Relaxed structures from a DFT study of cyclo[CH2CH2CH2CH2CH2CH2] adsorbed on Al-terminated Al3Ti(110)

They can include metastable forms and reference structures, such as a clean host or a free molecule. Learned potentials proposed many of the starting structures, and made any amorphous part.

A slab (Al66C6H12Ti18), relaxed in rev-vdW-DF2 with the first 48 atoms held:
102
Lattice="10.842 0 0 -2.7105 12.9145 0 0 0 27.5" pbc="T T F"
Al 1.355 2.152 6
Al 4.066 2.152 6
Al 6.776 2.152 6
Al 9.487 2.152 6
Al -1.355 6.457 6
Al 1.355 6.457 6
Al 4.066 6.457 6
Al 6.776 6.457 6
Al -1.355 10.762 6
Al 1.355 10.762 6
Al 4.066 10.762 6
Al 6.776 10.762 6
Al 0 0 7.355
Ti 2.711 0 7.355
Al 5.421 0 7.355
Ti 8.132 0 7.355
Ti 0 4.305 7.355
Al 2.71 4.305 7.355
Ti 5.421 4.305 7.355
Al 8.132 4.305 7.355
Al 0 8.61 7.355
Ti 2.711 8.61 7.355
Al 5.421 8.61 7.355
Ti 8.131 8.61 7.355
Al 1.355 2.152 8.71
Al 4.066 2.152 8.71
Al 6.776 2.152 8.71
Al 9.487 2.152 8.71
Al -1.355 6.457 8.71
Al 1.355 6.457 8.71
Al 4.066 6.457 8.71
Al 6.776 6.457 8.71
Al -1.355 10.762 8.71
Al 1.355 10.762 8.71
Al 4.066 10.762 8.71
Al 6.776 10.762 8.71
Ti 0 0 10.066
Al 2.711 0 10.066
Ti 5.421 0 10.066
Al 8.132 0 10.066
Al 0 4.305 10.066
Ti 2.71 4.305 10.066
Al 5.421 4.305 10.066
Ti 8.132 4.305 10.066
Ti 0 8.61 10.066
Al 2.711 8.61 10.066
Ti 5.421 8.61 10.066
Al 8.131 8.61 10.066
Al 1.355 2.152 11.407
Al 4.066 2.152 11.41
Al 6.776 2.152 11.408
Al 9.486 2.152 11.399
Al -1.355 6.458 11.406
Al 1.355 6.457 11.409
Al 4.066 6.457 11.409
Al 6.776 6.458 11.409
Al -1.355 10.762 11.409
Al 1.355 10.762 11.408
Al 4.066 10.762 11.409
Al 6.776 10.762 11.409
Ti 2.71 -0.001 12.783
Ti 8.131 0 12.78
Ti -0.001 4.304 12.778
Ti 5.421 4.305 12.783
Ti 2.71 8.61 12.783
Ti 8.131 8.609 12.783
Al 5.42 0 12.962
Al 2.71 4.305 12.963
Al 8.132 4.306 12.964
Al 0 8.611 12.963
Al 5.42 8.609 12.963
Al -2.711 12.911 12.966
Al 9.485 2.15 14.048
Al 1.355 2.151 14.058
Al 4.065 2.153 14.066
Al 6.775 2.152 14.059
Al -1.355 6.459 14.057
Al 1.354 6.457 14.063
Al 4.065 6.456 14.064
Al 6.776 6.457 14.063
Al -1.356 10.761 14.064
Al 1.355 10.762 14.062
Al 4.066 10.763 14.063
Al 6.775 10.762 14.063
H 8.306 4.294 16.255
H 0.063 4.122 16.52
H 9.414 1.959 16.72
H -1.2 6.104 17.305
C 8.248 4.433 17.353
H 7.362 5.062 17.541
H 7.184 2.554 17.623
C -0.085 4.261 17.608
C 9.32 2.188 17.803
C 9.522 5.138 17.829
C 8.082 3.062 18.015
H 0.82 4.768 17.983
H 0.637 2.258 18.054
H 9.201 1.215 18.307
C -0.243 2.889 18.269
H 9.427 5.378 18.904
H 7.917 3.198 19.1
H -0.279 3.013 19.368

A slab (Al66C6H12Ti18), relaxed in rev-vdW-DF2 with the first 48 atoms held:
102
Lattice="10.842 0 0 -2.7105 12.9145 0 0 0 27.5" pbc="T T F"
Al 1.355 2.152 6
Al 4.066 2.152 6
Al 6.776 2.152 6
Al 9.487 2.152 6
Al -1.355 6.457 6
Al 1.355 6.457 6
Al 4.066 6.457 6
Al 6.776 6.457 6
Al -1.355 10.762 6
Al 1.355 10.762 6
Al 4.066 10.762 6
Al 6.776 10.762 6
Al 0 0 7.355
Ti 2.711 0 7.355
Al 5.421 0 7.355
Ti 8.132 0 7.355
Ti 0 4.305 7.355
Al 2.71 4.305 7.355
Ti 5.421 4.305 7.355
Al 8.132 4.305 7.355
Al 0 8.61 7.355
Ti 2.711 8.61 7.355
Al 5.421 8.61 7.355
Ti 8.131 8.61 7.355
Al 1.355 2.152 8.71
Al 4.066 2.152 8.71
Al 6.776 2.152 8.71
Al 9.487 2.152 8.71
Al -1.355 6.457 8.71
Al 1.355 6.457 8.71
Al 4.066 6.457 8.71
Al 6.776 6.457 8.71
Al -1.355 10.762 8.71
Al 1.355 10.762 8.71
Al 4.066 10.762 8.71
Al 6.776 10.762 8.71
Ti 0 0 10.066
Al 2.711 0 10.066
Ti 5.421 0 10.066
Al 8.132 0 10.066
Al 0 4.305 10.066
Ti 2.71 4.305 10.066
Al 5.421 4.305 10.066
Ti 8.132 4.305 10.066
Ti 0 8.61 10.066
Al 2.711 8.61 10.066
Ti 5.421 8.61 10.066
Al 8.131 8.61 10.066
Al 1.355 2.154 11.398
Al 4.066 2.153 11.406
Al 6.777 2.153 11.409
Al 9.486 2.153 11.408
Al -1.355 6.458 11.408
Al 1.355 6.458 11.41
Al 4.066 6.458 11.408
Al 6.776 6.457 11.408
Al -1.356 10.762 11.407
Al 1.355 10.762 11.408
Al 4.066 10.762 11.41
Al 6.776 10.762 11.409
Ti 2.71 0.002 12.778
Ti 8.131 0 12.782
Ti -0.001 4.305 12.78
Ti 5.421 4.306 12.782
Ti 2.71 8.61 12.783
Ti 8.131 8.61 12.783
Al 0 -0.001 12.962
Al 5.42 0 12.963
Al 2.71 4.309 12.965
Al 8.131 4.305 12.962
Al 0 8.609 12.964
Al 5.421 8.611 12.963
Al 1.354 2.156 14.045
Al 4.066 2.155 14.057
Al 6.776 2.152 14.064
Al 9.485 2.153 14.059
Al -1.355 6.457 14.062
Al 1.354 6.458 14.065
Al 4.065 6.459 14.062
Al 6.776 6.458 14.062
Al -1.355 10.762 14.06
Al 1.354 10.763 14.062
Al 4.066 10.764 14.065
Al 6.777 10.764 14.064
H 0.217 0.142 16.22
H 2.82 0.279 16.519
H 1.359 2.47 16.723
C 0.148 0 17.318
H -1.193 11.225 17.272
H 7.382 12.298 17.493
C 2.655 0.134 17.604
H 9.951 1.893 17.584
C 1.248 2.226 17.801
C -1.306 12.188 17.802
C -0.007 1.369 17.986
H 0.838 12.526 17.987
H 3.4 2.122 18.08
C 2.509 1.502 18.276
H 1.135 3.194 18.317
H -1.417 11.942 18.875
H -0.192 1.228 19.067
H 2.456 1.367 19.373

A slab (Al66C6H12Ti18), relaxed in rev-vdW-DF2 with the first 48 atoms held:
102
Lattice="10.842 0 0 -2.7105 12.9145 0 0 0 27.5" pbc="T T F"
Al 1.355 2.152 6
Al 4.066 2.152 6
Al 6.776 2.152 6
Al 9.487 2.152 6
Al -1.355 6.457 6
Al 1.355 6.457 6
Al 4.066 6.457 6
Al 6.776 6.457 6
Al -1.355 10.762 6
Al 1.355 10.762 6
Al 4.066 10.762 6
Al 6.776 10.762 6
Al 0 0 7.355
Ti 2.711 0 7.355
Al 5.421 0 7.355
Ti 8.132 0 7.355
Ti 0 4.305 7.355
Al 2.71 4.305 7.355
Ti 5.421 4.305 7.355
Al 8.132 4.305 7.355
Al 0 8.61 7.355
Ti 2.711 8.61 7.355
Al 5.421 8.61 7.355
Ti 8.131 8.61 7.355
Al 1.355 2.152 8.71
Al 4.066 2.152 8.71
Al 6.776 2.152 8.71
Al 9.487 2.152 8.71
Al -1.355 6.457 8.71
Al 1.355 6.457 8.71
Al 4.066 6.457 8.71
Al 6.776 6.457 8.71
Al -1.355 10.762 8.71
Al 1.355 10.762 8.71
Al 4.066 10.762 8.71
Al 6.776 10.762 8.71
Ti 0 0 10.066
Al 2.711 0 10.066
Ti 5.421 0 10.066
Al 8.132 0 10.066
Al 0 4.305 10.066
Ti 2.71 4.305 10.066
Al 5.421 4.305 10.066
Ti 8.132 4.305 10.066
Ti 0 8.61 10.066
Al 2.711 8.61 10.066
Ti 5.421 8.61 10.066
Al 8.131 8.61 10.066
Al 1.356 2.152 11.407
Al 4.066 2.152 11.41
Al 6.776 2.152 11.407
Al 9.486 2.152 11.399
Al -1.355 6.458 11.406
Al 1.355 6.458 11.408
Al 4.066 6.457 11.409
Al 6.776 6.458 11.409
Al -1.355 10.762 11.409
Al 1.355 10.762 11.408
Al 4.066 10.762 11.409
Al 6.776 10.762 11.409
Ti 2.711 0 12.783
Ti 8.131 0 12.78
Ti 0 4.304 12.778
Ti 5.421 4.305 12.782
Ti 2.711 8.61 12.783
Ti 8.131 8.61 12.783
Al 5.421 0 12.962
Al 2.71 4.305 12.963
Al 8.132 4.306 12.964
Al 0 8.611 12.963
Al 5.421 8.609 12.964
Al -2.71 12.912 12.966
Al 9.486 2.15 14.048
Al 1.356 2.151 14.057
Al 4.066 2.153 14.065
Al 6.775 2.152 14.059
Al -1.355 6.46 14.057
Al 1.354 6.458 14.062
Al 4.066 6.456 14.064
Al 6.777 6.456 14.064
Al -1.355 10.761 14.064
Al 1.355 10.762 14.062
Al 4.066 10.763 14.063
Al 6.776 10.762 14.063
H 8.235 4.23 16.256
H 0.003 4.219 16.48
H 9.497 1.966 16.707
H 9.472 6.12 17.284
C 8.188 4.365 17.355
H 7.249 2.422 17.641
C -0.136 4.351 17.57
H 7.266 4.937 17.557
C 9.406 2.192 17.791
C 9.421 5.149 17.81
H 0.741 4.914 17.93
H 0.717 2.398 18.006
C 8.119 2.987 18.02
C -0.196 2.973 18.235
H 9.357 1.215 18.298
H 9.329 5.385 18.887
H 7.961 3.114 19.107
H -0.222 3.096 19.334

A slab (Al66C6H12Ti18), relaxed in rev-vdW-DF2 with the first 48 atoms held:
102
Lattice="10.842 0 0 -2.7105 12.9145 0 0 0 27.5" pbc="T T F"
Al 1.355 2.152 6
Al 4.066 2.152 6
Al 6.776 2.152 6
Al 9.487 2.152 6
Al -1.355 6.457 6
Al 1.355 6.457 6
Al 4.066 6.457 6
Al 6.776 6.457 6
Al -1.355 10.762 6
Al 1.355 10.762 6
Al 4.066 10.762 6
Al 6.776 10.762 6
Al 0 0 7.355
Ti 2.711 0 7.355
Al 5.421 0 7.355
Ti 8.132 0 7.355
Ti 0 4.305 7.355
Al 2.71 4.305 7.355
Ti 5.421 4.305 7.355
Al 8.132 4.305 7.355
Al 0 8.61 7.355
Ti 2.711 8.61 7.355
Al 5.421 8.61 7.355
Ti 8.131 8.61 7.355
Al 1.355 2.152 8.71
Al 4.066 2.152 8.71
Al 6.776 2.152 8.71
Al 9.487 2.152 8.71
Al -1.355 6.457 8.71
Al 1.355 6.457 8.71
Al 4.066 6.457 8.71
Al 6.776 6.457 8.71
Al -1.355 10.762 8.71
Al 1.355 10.762 8.71
Al 4.066 10.762 8.71
Al 6.776 10.762 8.71
Ti 0 0 10.066
Al 2.711 0 10.066
Ti 5.421 0 10.066
Al 8.132 0 10.066
Al 0 4.305 10.066
Ti 2.71 4.305 10.066
Al 5.421 4.305 10.066
Ti 8.132 4.305 10.066
Ti 0 8.61 10.066
Al 2.711 8.61 10.066
Ti 5.421 8.61 10.066
Al 8.131 8.61 10.066
Al 1.355 2.153 11.398
Al 4.066 2.153 11.407
Al 6.776 2.152 11.409
Al 9.486 2.153 11.408
Al -1.355 6.457 11.408
Al 1.355 6.458 11.41
Al 4.066 6.458 11.409
Al 6.776 6.457 11.408
Al -1.356 10.762 11.407
Al 1.355 10.762 11.408
Al 4.066 10.762 11.41
Al 6.776 10.762 11.409
Ti 2.71 0.001 12.777
Ti 8.132 0 12.783
Ti 0 4.305 12.781
Ti 5.421 4.306 12.783
Ti 2.71 8.61 12.784
Ti 8.132 8.61 12.783
Al 0.001 0 12.963
Al 5.42 0 12.963
Al 2.71 4.309 12.965
Al 8.131 4.305 12.962
Al 0 8.609 12.964
Al 5.421 8.611 12.963
Al 1.355 2.156 14.045
Al 4.067 2.155 14.057
Al 6.777 2.152 14.064
Al 9.486 2.153 14.06
Al -1.355 6.457 14.062
Al 1.355 6.457 14.065
Al 4.066 6.459 14.063
Al 6.776 6.458 14.062
Al -1.355 10.761 14.059
Al 1.354 10.763 14.061
Al 4.066 10.764 14.065
Al 6.777 10.764 14.063
H 0.147 0.129 16.241
H 2.758 0.145 16.491
H 1.405 2.397 16.703
H -1.332 11.157 17.281
C -2.619 12.91 17.34
H 7.3 12.337 17.535
C 2.607 0.013 17.58
H 9.99 1.937 17.616
C 1.303 2.17 17.787
C -1.388 12.128 17.807
H 0.771 12.366 17.949
C 0.014 1.374 18.004
H 3.454 1.967 18.026
C 2.538 1.391 18.245
H 1.247 3.148 18.293
H -1.49 11.891 18.882
H -0.155 1.248 19.089
H 2.5 1.266 19.343

A slab (Al66C6H12Ti18), relaxed in rev-vdW-DF2 with the first 48 atoms held:
102
Lattice="10.842 0 0 -2.7105 12.9145 0 0 0 27.5" pbc="T T F"
Al 1.355 2.152 6
Al 4.066 2.152 6
Al 6.776 2.152 6
Al 9.487 2.152 6
Al -1.355 6.457 6
Al 1.355 6.457 6
Al 4.066 6.457 6
Al 6.776 6.457 6
Al -1.355 10.762 6
Al 1.355 10.762 6
Al 4.066 10.762 6
Al 6.776 10.762 6
Al 0 0 7.355
Ti 2.711 0 7.355
Al 5.421 0 7.355
Ti 8.132 0 7.355
Ti 0 4.305 7.355
Al 2.71 4.305 7.355
Ti 5.421 4.305 7.355
Al 8.132 4.305 7.355
Al 0 8.61 7.355
Ti 2.711 8.61 7.355
Al 5.421 8.61 7.355
Ti 8.131 8.61 7.355
Al 1.355 2.152 8.71
Al 4.066 2.152 8.71
Al 6.776 2.152 8.71
Al 9.487 2.152 8.71
Al -1.355 6.457 8.71
Al 1.355 6.457 8.71
Al 4.066 6.457 8.71
Al 6.776 6.457 8.71
Al -1.355 10.762 8.71
Al 1.355 10.762 8.71
Al 4.066 10.762 8.71
Al 6.776 10.762 8.71
Ti 0 0 10.066
Al 2.711 0 10.066
Ti 5.421 0 10.066
Al 8.132 0 10.066
Al 0 4.305 10.066
Ti 2.71 4.305 10.066
Al 5.421 4.305 10.066
Ti 8.132 4.305 10.066
Ti 0 8.61 10.066
Al 2.711 8.61 10.066
Ti 5.421 8.61 10.066
Al 8.131 8.61 10.066
Al 1.355 2.152 11.409
Al 4.066 2.152 11.409
Al 6.777 2.153 11.408
Al 9.487 2.152 11.409
Al -1.355 6.457 11.408
Al 1.355 6.456 11.399
Al 4.066 6.457 11.406
Al 6.777 6.457 11.41
Al -1.355 10.763 11.409
Al 1.355 10.763 11.405
Al 4.066 10.763 11.408
Al 6.777 10.762 11.409
Ti 2.711 0 12.783
Ti 8.132 0 12.783
Ti 0 4.305 12.781
Ti 5.421 4.304 12.783
Ti 2.711 8.609 12.777
Ti 8.132 8.61 12.783
Al 0 -0.001 12.963
Al 5.422 0.002 12.963
Al 2.711 4.301 12.965
Al 8.132 4.305 12.962
Al 0.002 8.611 12.964
Al 5.421 8.61 12.964
Al 1.355 6.454 14.048
Al 1.355 2.152 14.063
Al 4.066 2.151 14.064
Al 6.777 2.153 14.062
Al 9.487 2.153 14.062
Al -1.355 6.458 14.061
Al 4.067 6.455 14.056
Al 6.777 6.458 14.065
Al -1.354 10.761 14.064
Al 1.357 10.764 14.056
Al 4.066 10.762 14.062
Al 6.777 10.761 14.064
H 0.277 8.631 16.262
H 2.882 8.423 16.48
H 1.362 6.284 16.729
H 1.662 10.431 17.266
C 0.245 8.781 17.359
C 2.756 8.575 17.569
H -0.628 9.426 17.558
H -0.841 6.922 17.669
C 1.293 6.526 17.812
C 1.538 9.473 17.803
H 3.675 9.072 17.923
H 3.456 6.566 18.022
C 0.072 7.42 18.039
C 2.59 7.212 18.247
H 1.169 5.56 18.328
H 1.467 9.726 18.877
H -0.07 7.57 19.126
H 2.576 7.348 19.345
